Relaxed structures: R-3m KLaS2(0001) on R-3m RbSmS2(0001)

2 cells of KLaS2(0001) on 2 of RbSmS2(0001), with [11-20] along [11-20]; the film is strained by −3.1% and −3.1% in the plane and +2.9% along its normal. The learned potential PET-MAD placed the film on the substrate, for up to three pairs of terminations. DFT then relaxed up to 6 Å on each side of the interface, with the rest of the substrate held and the rest of the film rigid, and the same atoms of each slab alone.

The interface (6 K, 6 La, 6 Rb, 24 S and 6 Sm atoms), relaxed in r2SCAN+rVV10:
48
Lattice="-2.0691 3.5839 0 -6.2074 -3.5839 0 0 0 57.6" pbc="T T F"
Rb -4.17 -0.019 6.605
S -2.087 -1.204 8.623
S -6.199 -1.188 8.66
Sm -2.056 1.201 10.045
Sm -4.164 -2.402 10.099
S -4.125 0.01 11.521
S -0.019 -0.009 11.517
Rb -6.207 -1.195 13.815
Rb -2.069 -1.195 13.815
S -4.138 -2.389 16.125
S -2.069 1.195 16.125
Sm -4.138 0 17.631
Sm 0 0 17.631
S -6.207 -1.195 19.137
S -2.069 -1.195 19.137
Rb -4.138 -2.389 21.447
Rb -2.069 1.195 21.447
S -4.129 0.001 23.741
S -2.074 3.577 23.728
Sm -6.208 -1.2 25.225
Sm -4.133 2.388 25.241
S -6.221 1.182 26.718
S -2.05 1.201 26.748
K -8.268 0.001 28.947
Rb -4.141 -0.013 28.945
S -2.046 1.198 31.146
S -6.218 1.177 31.18
La -6.204 -1.204 32.778
La -4.129 2.384 32.751
S -4.124 -0.002 34.359
S -2.072 3.571 34.374
K -6.201 1.186 36.483
K -2.062 1.186 36.483
S -6.199 -1.203 38.615
S -4.13 2.381 38.615
La -8.269 -0.009 40.22
La -4.131 -0.009 40.22
S -6.201 1.186 41.825
S -2.063 1.186 41.825
K -6.201 -1.203 43.954
K -4.131 2.381 43.954
S -8.248 0.006 46.037
S -4.153 -0.021 46.038
La -2.077 1.178 47.608
La -6.186 1.194 47.681
S -4.119 2.391 49.22
S -6.225 -1.216 49.277
K -2.087 3.559 51.064

The strained slab of R-3m KLaS2(0001) alone (6 K, 6 La and 12 S atoms), relaxed in r2SCAN+rVV10:
24
Lattice="-2.0691 3.5839 0 -6.2074 -3.5839 0 0 0 35.84" pbc="T T F"
K -8.224 0.009 7.066
S -2.032 1.196 8.829
S -6.214 1.173 8.905
La -4.141 2.369 10.428
La -6.18 -1.198 10.511
S -4.099 0.003 12.062
S -2.082 3.557 12.078
K -6.197 1.182 14.184
K -2.058 1.182 14.184
S -6.195 -1.207 16.316
S -4.126 2.377 16.316
La -8.265 -0.013 17.92
La -4.127 -0.013 17.92
S -6.197 1.182 19.526
S -2.059 1.182 19.526
K -6.197 -1.208 21.654
K -4.127 2.376 21.654
S -8.244 0.001 23.738
S -4.149 -0.025 23.738
La -2.073 1.174 25.309
La -6.181 1.189 25.382
S -4.115 2.386 26.92
S -6.221 -1.221 26.977
K -2.083 3.554 28.765
